Relaxed point defects in Zr2TiC2 (C2/m)

Each is one defect in a periodic cell, named by the atoms that it adds and removes. Nearby atoms may have rearranged, and its site needn't be the most stable one. Unless it was free, the lattice is the bulk crystal's, which may come from another functional.

One interstitial He atom (C20HeTi10Zr20, net moment 0.1 μB), relaxed in r2SCAN with the lattice free:
51
Lattice="-5.2264 7.0575 0.0226 2.7232 7.0606 5.9472 7.7321 2.3513 -5.9838" pbc="T T T"
Zr 4.058 7.061 -5.452
Zr 2.061 9.43 -4.466
C 7.125 4.714 -4.413
C 1.891 7.068 -4.384
Ti 5.149 4.714 -3.587
Ti 5.135 9.43 -3.585
Ti 2.604 2.361 -2.405
Ti 2.607 7.072 -2.415
Ti 2.592 11.769 -2.402
C 5.853 4.717 -1.605
C 0.638 7.071 -1.588
C 5.823 9.423 -1.586
Zr 0.456 4.706 -1.509
Zr 5.685 7.065 -1.52
Zr 0.454 9.426 -1.506
Zr 5.678 11.78 -1.513
Zr 3.698 4.712 -0.552
C 3.67 7.067 -0.571
C 8.896 9.406 -0.579
C 3.662 11.777 -0.555
C -1.564 4.713 -0.546
Zr -1.535 7.069 -0.517
C -1.557 9.417 -0.537
Zr 3.692 9.425 -0.542
Zr 3.68 14.113 -0.498
Zr 1.552 2.367 0.51
C 1.57 4.733 0.542
Zr 1.554 7.075 0.457
C 6.801 7.064 0.522
C 1.584 9.417 0.53
Zr 6.77 9.422 0.514
Zr 1.551 11.77 0.514
C 6.805 11.776 0.515
C -3.644 7.071 0.555
Zr -0.467 4.693 1.475
Zr 4.788 7.066 1.467
Zr -0.424 9.404 1.499
Zr 4.793 11.773 1.482
C -0.609 7.048 1.582
C 4.622 9.424 1.557
C -0.597 11.754 1.571
Ti 2.712 4.62 2.346
Ti 2.675 9.453 2.371
Ti 2.644 14.12 2.394
He 1.699 6.388 2.881
Ti -0.015 7.09 3.609
Ti 0.097 11.777 3.563
C 3.349 9.422 4.363
C -1.881 11.791 4.381
Zr 3.206 7.084 4.481
Zr 1.184 9.415 5.416

One interstitial O atom (C32OTi16Zr32), relaxed in r2SCAN with the lattice free:
81
Lattice="-10.4099 0 0.0036 -18.3465 -9.3917 -5.9504 18.3465 -9.3917 5.9504" pbc="T T T"
Zr -22.007 -9.386 -5.445
C -16.762 -9.386 -5.383
C -18.953 -11.73 -4.379
Zr -18.779 -9.386 -4.438
C -13.743 -9.386 -4.39
C -18.953 -7.043 -4.379
Ti -20.922 -11.734 -3.554
Ti -15.703 -9.386 -3.569
Ti -20.922 -7.039 -3.554
Ti -13.036 -14.088 -2.406
Ti -7.831 -11.748 -2.408
Ti -13.018 -9.386 -2.428
Ti -7.831 -7.025 -2.408
Ti -13.036 -4.685 -2.406
C -14.996 -14.08 -1.58
C -9.795 -11.74 -1.583
C -15.006 -9.386 -1.618
C -9.795 -7.033 -1.583
C -14.996 -4.693 -1.58
Zr -9.961 -14.094 -1.509
Zr -4.756 -11.737 -1.514
Zr -9.948 -9.386 -1.496
Zr -4.756 -7.035 -1.514
Zr -9.961 -4.678 -1.509
C -11.969 -14.086 -0.55
C -6.767 -11.733 -0.558
C -11.97 -9.386 -0.573
C -6.767 -7.04 -0.558
C -11.969 -4.687 -0.55
Zr -11.946 -16.429 -0.506
C -6.76 -16.43 -0.549
Zr -6.738 -14.083 -0.527
Zr -11.944 -11.745 -0.543
Zr -6.744 -9.386 -0.541
Zr -11.944 -7.028 -0.543
Zr -6.738 -4.69 -0.527
Zr -11.946 -2.344 -0.506
C -6.76 -2.342 -0.549
C -3.631 -16.427 0.538
Zr 1.545 -16.422 0.518
Zr -3.662 -14.07 0.519
C 1.559 -14.077 0.538
C -3.639 -11.721 0.528
Zr 1.537 -11.727 0.509
Zr -3.663 -9.386 0.457
C 1.576 -9.386 0.536
C -3.639 -7.052 0.528
Zr 1.537 -7.045 0.509
Zr -3.662 -4.703 0.519
C 1.559 -4.696 0.538
Zr 1.545 -2.35 0.518
C -3.631 -2.345 0.538
Zr -5.642 -16.421 1.49
Zr -0.453 -14.081 1.489
Zr -5.66 -11.739 1.48
Zr -0.479 -9.386 1.473
Zr -5.66 -7.034 1.48
Zr -0.453 -4.691 1.489
Zr -5.642 -2.352 1.49
C 4.602 -14.072 1.568
C -0.633 -11.722 1.579
C 4.605 -9.386 1.555
C -0.633 -7.05 1.579
C 4.602 -4.701 1.568
Ti 2.623 -14.07 2.394
Ti -2.562 -11.555 2.386
O -2.601 -9.386 2.416
Ti 2.646 -9.386 2.386
Ti -2.562 -7.218 2.386
Ti 2.623 -4.702 2.394
Ti 5.322 -9.386 3.534
Ti 10.536 -11.755 3.556
Ti 10.536 -7.018 3.556
C 8.564 -11.729 4.364
Zr 13.601 -11.739 4.447
C 3.36 -9.386 4.365
C 8.564 -7.044 4.364
Zr 13.601 -7.034 4.447
Zr 8.421 -9.386 4.5
C 6.394 -9.386 5.398
Zr 11.618 -9.386 5.422

One interstitial N atom (C32NTi16Zr32), relaxed in r2SCAN with the lattice free:
81
Lattice="-10.3969 0 -0.0113 -18.3322 -9.392 -5.9832 18.3322 -9.392 5.9831" pbc="T T T"
Zr -21.981 -9.396 -5.509
C -16.741 -9.396 -5.405
Zr -18.76 -9.396 -4.47
C -18.938 -11.74 -4.411
C -13.73 -9.396 -4.421
C -18.938 -7.052 -4.411
Ti -20.905 -11.747 -3.589
Ti -15.691 -9.396 -3.595
Ti -20.905 -7.045 -3.589
Ti -13.004 -9.396 -2.456
Ti -13.018 -14.099 -2.436
Ti -7.827 -11.764 -2.425
Ti -7.827 -7.028 -2.425
Ti -13.018 -4.693 -2.436
C -14.995 -9.396 -1.657
C -14.979 -14.092 -1.61
C -9.788 -11.748 -1.599
C -9.788 -7.044 -1.599
C -14.979 -4.7 -1.61
Zr -9.949 -14.102 -1.521
Zr -4.752 -11.749 -1.53
Zr -9.938 -9.396 -1.508
Zr -4.752 -7.043 -1.53
Zr -9.949 -4.691 -1.521
C -6.749 -16.442 -0.567
C -11.955 -14.093 -0.571
Zr -11.936 -11.752 -0.553
C -6.763 -11.745 -0.575
C -11.957 -9.396 -0.603
Zr -6.74 -9.396 -0.559
Zr -11.935 -7.04 -0.553
C -6.762 -7.047 -0.575
C -11.955 -4.699 -0.571
C -6.749 -2.35 -0.567
Zr -11.929 -16.437 -0.519
Zr -6.73 -14.097 -0.542
Zr -6.73 -4.696 -0.542
Zr -11.929 -2.355 -0.519
C -3.624 -16.438 0.527
Zr 1.544 -16.43 0.521
Zr -3.659 -14.081 0.504
C 1.553 -14.084 0.541
C -3.642 -11.736 0.512
Zr 1.53 -11.732 0.512
Zr -3.661 -9.396 0.462
C 1.565 -9.396 0.54
C -3.642 -7.056 0.512
Zr 1.53 -7.06 0.512
Zr -3.659 -4.712 0.504
C 1.553 -4.708 0.541
C -3.624 -2.354 0.527
Zr 1.544 -2.362 0.521
Zr -5.633 -16.433 1.475
Zr -0.458 -14.087 1.491
Zr -5.658 -11.751 1.46
Zr -0.514 -9.396 1.483
C 4.586 -9.396 1.543
Zr -5.658 -7.041 1.46
Zr -0.458 -4.705 1.491
Zr -5.633 -2.359 1.475
C 4.597 -14.083 1.57
C -0.638 -11.734 1.582
C -0.638 -7.059 1.582
C 4.597 -4.709 1.57
Ti 2.623 -14.079 2.397
Ti -2.584 -11.512 2.395
N -2.67 -9.396 2.444
Ti 2.666 -9.396 2.391
Ti -2.584 -7.28 2.395
Ti 2.623 -4.713 2.397
Ti 5.425 -9.396 3.492
Ti 10.514 -11.753 3.572
Ti 10.514 -7.039 3.572
C 8.561 -11.748 4.387
C 3.381 -9.396 4.359
C 8.561 -7.044 4.387
Zr 13.598 -11.743 4.463
Zr 8.42 -9.396 4.512
Zr 13.598 -7.049 4.463
C 6.395 -9.396 5.423
Zr 11.613 -9.396 5.443

One interstitial F atom (C32FTi16Zr32), relaxed in r2SCAN with the lattice free:
81
Lattice="-10.4263 0 0.0141 -18.3694 -9.4005 -5.932 18.3694 -9.4004 5.932" pbc="T T T"
Zr -22.065 -9.418 -5.402
C -16.82 -9.418 -5.369
C -19.006 -11.771 -4.354
Zr -18.838 -9.418 -4.412
C -13.788 -9.418 -4.371
Zr -24.049 -7.061 -4.433
C -19.006 -7.064 -4.354
Ti -15.75 -9.418 -3.551
Ti -20.977 -11.764 -3.531
Ti -20.977 -7.071 -3.531
Ti -13.074 -14.122 -2.39
Ti -7.864 -11.769 -2.394
Ti -13.061 -9.418 -2.412
Ti -7.864 -7.066 -2.394
Ti -13.074 -4.713 -2.39
C -15.042 -14.118 -1.565
C -9.832 -11.772 -1.573
C -15.049 -9.418 -1.591
C -9.832 -7.063 -1.573
C -15.042 -4.717 -1.565
Zr -9.996 -14.123 -1.492
Zr -4.793 -11.774 -1.51
Zr -9.991 -9.418 -1.492
Zr -4.793 -7.061 -1.51
Zr -9.996 -4.712 -1.492
Zr -4.784 -2.373 -1.494
Zr -11.987 -16.465 -0.497
C -6.799 -16.466 -0.538
C -12.014 -14.121 -0.535
Zr -6.771 -14.117 -0.516
Zr -11.986 -11.777 -0.525
C -6.8 -11.766 -0.545
C -12.014 -9.418 -0.544
Zr -6.777 -9.418 -0.527
Zr -11.986 -7.058 -0.525
C -6.8 -7.069 -0.545
C -12.014 -4.714 -0.535
Zr -6.771 -4.718 -0.516
Zr -11.987 -2.37 -0.497
C -6.799 -2.369 -0.538
Zr -3.714 -9.418 0.425
C -3.664 -16.467 0.545
Zr 1.522 -16.46 0.524
Zr -3.693 -14.114 0.519
C 1.548 -14.115 0.537
C -3.664 -11.757 0.541
Zr 1.521 -11.771 0.509
C 1.562 -9.418 0.529
C -3.664 -7.078 0.541
Zr 1.521 -7.064 0.509
Zr -3.693 -4.721 0.519
C 1.548 -4.72 0.537
C -3.664 -2.368 0.545
Zr 1.522 -2.375 0.524
Zr -0.469 -14.117 1.491
Zr -5.686 -11.771 1.494
Zr -0.443 -9.418 1.462
Zr -5.686 -7.064 1.494
Zr -0.469 -4.718 1.491
Zr -5.68 -2.374 1.499
C 4.58 -14.114 1.567
C -0.647 -11.756 1.575
C 4.597 -9.418 1.572
C -0.647 -7.079 1.575
C 4.58 -4.721 1.567
Ti 2.607 -14.108 2.392
Ti -2.588 -11.801 2.395
F -2.577 -9.418 2.387
Ti 2.602 -9.418 2.385
Ti -2.588 -7.034 2.395
Ti 2.607 -4.728 2.392
Ti 10.523 -11.79 3.543
Ti 10.523 -7.045 3.543
Ti 5.229 -9.418 3.571
C 8.543 -11.755 4.36
C 3.313 -9.418 4.374
C 8.543 -7.08 4.36
Zr 13.585 -7.062 4.438
Zr 8.407 -9.418 4.532
C 6.368 -9.418 5.39
Zr 11.6 -9.418 5.415

One interstitial S atom (C32STi16Zr32), relaxed in r2SCAN with the lattice free:
81
Lattice="-10.4192 -0.0012 -0.0125 -18.3732 -9.4163 -5.9976 18.3711 -9.4293 6.0244" pbc="T T T"
Zr -22.036 -9.449 -5.484
C -16.776 -9.448 -5.364
Zr -24.014 -11.82 -4.465
Zr -24.019 -7.088 -4.484
C -18.982 -11.81 -4.353
Zr -18.798 -9.448 -4.426
C -13.756 -9.449 -4.391
C -18.98 -7.101 -4.376
Ti -15.718 -9.436 -3.559
Ti -20.951 -7.126 -3.56
Ti -20.955 -11.826 -3.527
Ti -13.048 -14.188 -2.39
Ti -7.857 -11.842 -2.366
Ti -13.034 -9.452 -2.426
Ti -7.846 -7.088 -2.383
Ti -13.06 -4.743 -2.397
C -15.013 -14.181 -1.56
C -15.037 -9.459 -1.626
C -15.011 -4.753 -1.572
Zr -9.972 -14.183 -1.458
C -9.813 -11.826 -1.548
Zr -4.779 -11.825 -1.509
Zr -9.962 -9.469 -1.456
C -9.821 -7.147 -1.549
Zr -4.771 -7.093 -1.493
Zr -4.726 -2.391 -1.468
Zr -9.977 -4.899 -1.444
C -11.988 -9.462 -0.572
C -6.765 -16.53 -0.505
C -11.986 -14.176 -0.515
Zr -6.747 -14.182 -0.478
Zr -11.96 -11.826 -0.533
C -6.778 -11.821 -0.529
Zr -6.761 -9.461 -0.51
C -6.78 -7.109 -0.53
Zr -1.559 -7.116 -0.479
C -1.569 -4.761 -0.501
Zr -6.743 -4.749 -0.491
C -6.746 -2.394 -0.517
Zr -1.543 -16.516 -0.431
Zr -1.609 -2.407 -0.386
Zr -3.674 -14.164 0.548
C -3.666 -11.81 0.514
Zr -3.689 -9.445 0.481
C -3.634 -16.523 0.594
Zr 1.549 -16.505 0.599
C 1.557 -14.163 0.605
Zr 1.529 -11.806 0.557
C 1.567 -9.467 0.591
C -3.662 -7.108 0.552
Zr 1.532 -7.139 0.578
Zr -3.68 -4.77 0.553
C 1.559 -4.779 0.606
C -3.639 -2.397 0.595
Zr 1.612 -2.41 0.711
Zr -5.675 -11.822 1.497
Zr -0.53 -9.458 1.539
Zr -5.678 -7.104 1.505
Zr -0.462 -14.163 1.556
C 4.608 -14.156 1.639
C -0.625 -11.804 1.606
C 4.581 -9.461 1.595
C -0.638 -7.115 1.646
Zr -0.458 -4.774 1.559
C 4.61 -4.766 1.627
Ti -2.615 -11.573 2.308
Ti 2.619 -14.141 2.472
C -2.716 -9.456 2.505
Ti 2.668 -9.481 2.462
Ti -2.601 -7.309 2.453
Ti 2.637 -4.793 2.461
Ti 5.456 -9.472 3.541
Ti 10.727 -11.825 3.556
Ti 10.528 -7.103 3.643
C 3.391 -9.467 4.432
S 8.587 -11.864 4.467
C 8.572 -7.083 4.473
Zr 13.626 -7.12 4.537
Zr 8.431 -9.365 4.608
Zr 11.641 -9.465 5.529
C 16.825 -9.468 5.53
